Relaxed structures from a DFT study of interstitial F at the (113) twin boundary in C54 TiSi2

They can include metastable forms and reference structures, such as a clean host or a free molecule. Learned potentials proposed many of the starting structures, and made any amorphous part.

A bicrystal and its third vector (96 Si and 48 Ti atoms), relaxed in r2SCAN:
144
Lattice="9.5151 0 0 3.6002 7.5218 0 0 0 28.5152" pbc="T T T"
Si 4.848 6.03 0.621
Si 9.606 6.03 0.621
Si 2.336 2.71 0.798
Si 7.093 2.71 0.798
Si 7.17 7.117 0.993
Si 11.928 7.117 0.993
Ti 4.739 3.607 1.321
Ti 9.497 3.607 1.321
Ti 1.094 0.757 1.963
Ti 5.852 0.757 1.963
Si 2.356 4.863 2.132
Si 7.113 4.863 2.132
Si 3.528 1.893 2.766
Si 8.286 1.893 2.766
Si 4.796 5.922 3.018
Si 9.553 5.922 3.018
Si 5.93 3.071 3.509
Si 10.687 3.071 3.509
Ti 7.145 7.051 3.672
Ti 11.903 7.051 3.672
Ti 3.534 4.159 4.308
Ti 8.292 4.159 4.308
Si 1.132 0.717 4.498
Si 5.89 0.717 4.498
Si 5.934 5.318 5.129
Si 10.691 5.318 5.129
Si 3.578 1.811 5.272
Si 8.336 1.811 5.272
Si 3.6 6.427 5.845
Si 8.358 6.427 5.845
Ti 5.94 2.953 6.051
Ti 10.698 2.953 6.051
Ti 2.355 0.052 6.635
Ti 7.113 0.052 6.635
Si 3.542 4.114 6.853
Si 8.3 4.114 6.853
Si 4.71 1.199 7.425
Si 9.468 1.199 7.425
Si 5.985 5.215 7.624
Si 10.742 5.215 7.624
Si 2.406 2.314 8.177
Si 7.164 2.314 8.177
Ti 3.58 6.37 8.389
Ti 8.337 6.37 8.389
Ti 4.764 3.453 8.995
Ti 9.522 3.453 8.995
Si 2.331 0.006 9.181
Si 7.089 0.006 9.181
Si 2.365 4.619 9.804
Si 7.122 4.619 9.804
Si 4.789 1.085 9.942
Si 9.546 1.085 9.942
Si 4.807 5.723 10.517
Si 9.565 5.723 10.517
Ti 2.36 2.272 10.712
Ti 7.118 2.272 10.712
Ti 7.162 6.823 11.325
Ti 11.919 6.823 11.325
Si 4.746 3.461 11.565
Si 9.503 3.461 11.565
Si 1.207 0.465 12.107
Si 5.965 0.465 12.107
Si 2.513 4.414 12.47
Si 7.271 4.414 12.47
Si 3.719 1.536 12.617
Si 8.477 1.536 12.617
Ti 4.766 5.657 13.052
Ti 9.524 5.657 13.052
Ti 5.963 2.606 13.756
Ti 10.72 2.606 13.756
Si 7.178 6.607 13.759
Si 11.935 6.607 13.759
Si 3.509 1.492 14.879
Si 8.267 1.492 14.879
Si 6.022 4.812 15.056
Si 10.78 4.812 15.056
Si 1.188 0.405 15.251
Si 5.945 0.405 15.251
Ti 3.619 3.914 15.578
Ti 8.376 3.914 15.578
Ti 7.264 6.765 16.22
Ti 12.021 6.765 16.22
Si 6.002 2.658 16.39
Si 10.76 2.658 16.39
Si 4.829 5.628 17.023
Si 9.587 5.628 17.023
Si 3.562 1.6 17.276
Si 8.32 1.6 17.276
Si 2.428 4.451 17.767
Si 7.185 4.451 17.767
Ti 1.213 0.471 17.93
Ti 5.97 0.471 17.93
Ti 4.823 3.363 18.565
Ti 9.581 3.363 18.565
Si 7.226 6.804 18.756
Si 11.983 6.804 18.756
Si 2.424 2.204 19.386
Si 7.182 2.204 19.386
Si 4.779 5.711 19.53
Si 9.537 5.711 19.53
Si 4.757 1.095 20.103
Si 9.515 1.095 20.103
Ti 2.418 4.569 20.308
Ti 7.175 4.569 20.308
Ti 6.003 7.47 20.893
Ti 10.76 7.47 20.893
Si 4.815 3.408 21.11
Si 9.573 3.408 21.11
Si 3.648 6.323 21.682
Si 8.405 6.323 21.682
Si 2.373 2.307 21.882
Si 7.131 2.307 21.882
Si 5.952 5.208 22.435
Si 10.709 5.208 22.435
Ti 4.778 1.152 22.647
Ti 9.535 1.152 22.647
Ti 3.594 4.069 23.253
Ti 8.351 4.069 23.253
Si 6.027 7.516 23.439
Si 10.784 7.516 23.439
Si 5.993 2.903 24.062
Si 10.751 2.903 24.062
Si 3.569 6.437 24.199
Si 8.327 6.437 24.199
Si 3.55 1.799 24.775
Si 8.308 1.799 24.775
Ti 5.997 5.249 24.97
Ti 10.755 5.249 24.97
Ti 1.196 0.699 25.583
Ti 5.954 0.699 25.583
Si 3.612 4.061 25.823
Si 8.37 4.061 25.823
Si 7.151 7.056 26.365
Si 11.908 7.056 26.365
Si 5.844 3.108 26.727
Si 10.602 3.108 26.727
Si 4.639 5.986 26.875
Si 9.396 5.986 26.875
Ti 3.592 1.864 27.309
Ti 8.349 1.864 27.309
Si 1.18 0.914 28.017
Si 5.938 0.914 28.017
Ti 2.395 4.915 28.014
Ti 7.153 4.915 28.014
